Relaxed surfaces of BaCu2SiS4 (I222)

Miller indices refer to the conventional cell with roughly a = 6.1 Å, b = 7.4 Å, c = 8.1 Å. A slab's termination, or an adsorbate's site, needn't be the most stable one. Unless it was free, the lattice is the bulk crystal's, which may come from another functional.

A (010) slab (3 Ba, 6 Cu, 12 S and 3 Si atoms), relaxed in r2SCAN with the first 8 atoms held:
24
Lattice="6.1082 0 0 0 8.0426 0 0 0 25.523" pbc="T T F"
S 4.294 1.251 11.54
S 1.815 6.792 11.54
Si 3.054 0 12.762
Cu 0 1.309 12.762
Ba 3.054 4.021 12.762
Cu 0 6.734 12.762
S 1.815 1.251 13.983
S 4.294 6.792 13.983
S 4.914 2.686 7.855
S 1.194 5.357 7.855
Si 0 4.021 9.008
Ba 0 0 9.189
Cu 3.173 2.749 9.166
Cu 2.935 5.293 9.166
S 1.291 2.798 10.265
S 4.818 5.244 10.265
S 4.818 2.798 15.258
S 1.291 5.244 15.258
Ba 0 0 16.334
Cu 2.935 2.749 16.357
Cu 3.173 5.293 16.357
Si 0 4.021 16.515
S 1.194 2.686 17.668
S 4.914 5.357 17.668

A (001) slab (3 Ba, 6 Cu, 12 S and 3 Si atoms), relaxed in r2SCAN with the first 8 atoms held:
24
Lattice="6.1082 0 0 0 7.2801 0 0 0 26.4601" pbc="T T F"
Cu 3.054 0 11.921
S 4.869 1.221 11.979
S 1.239 6.059 11.979
Si 0 0 13.23
Ba 3.054 3.64 13.23
Cu 3.054 0 14.539
S 1.239 1.221 14.481
S 4.869 6.059 14.481
S 4.325 2.404 7.957
Cu 0 3.64 8.007
S 1.783 4.876 7.957
Si 3.054 3.64 9.151
Ba 0 0 9.289
S 1.822 2.415 10.447
S 4.286 4.865 10.447
Cu 0 3.64 10.563
Cu 0 3.64 15.898
S 4.286 2.415 16.013
S 1.822 4.865 16.013
Ba 0 0 17.171
Si 3.054 3.64 17.309
S 1.783 2.404 18.504
Cu 0 3.64 18.453
S 4.325 4.876 18.504

A (011) slab (6 Ba, 12 Cu, 24 S and 6 Si atoms), relaxed in r2SCAN with the first 22 atoms held:
48
Lattice="6.1082 0 0 0 10.8482 0 0 0 31.9919" pbc="T T F"
S 4.869 3.089 12.344
S 1.815 8.513 12.344
Ba 3.054 0.539 13.297
Ba 0 5.963 13.297
S 1.815 3.412 14.251
S 4.869 8.836 14.251
Cu 0 2.55 15.118
Cu 3.054 7.974 15.118
S 4.294 5.267 15.93
S 1.239 10.691 15.93
Si 3.054 3.52 15.996
Si 0 8.944 15.996
S 4.294 1.773 16.062
S 1.239 7.197 16.062
Cu 0 4.49 16.874
Cu 3.054 9.914 16.874
S 1.815 3.627 17.741
S 4.869 9.051 17.741
Ba 0 1.077 18.695
Ba 3.054 6.501 18.695
S 4.869 3.951 19.648
S 1.815 9.375 19.648
Ba 0.168 10.794 8.576
S 5.064 2.877 8.842
S 1.815 8.184 8.832
Cu 3.278 2.302 9.938
Cu 0.351 6.853 9.934
Si 0.082 3.122 10.649
S 1.341 4.851 10.563
Si 3.009 8.302 10.572
S 4.269 10.05 10.627
S 4.378 6.646 10.727
S 1.455 1.464 10.775
Cu 3.497 4.575 11.195
Cu 5.88 9.076 11.785
Cu 5.88 8.812 20.207
Cu 3.497 2.465 20.797
S 1.455 5.575 21.217
S 4.378 0.393 21.265
Si 0.082 3.917 21.343
S 1.341 2.189 21.429
S 4.269 7.838 21.365
Si 3.009 9.586 21.42
Cu 0.351 0.187 22.058
Cu 3.278 4.738 22.054
S 5.064 4.163 23.15
S 1.815 9.704 23.16
Ba 0.168 7.094 23.416
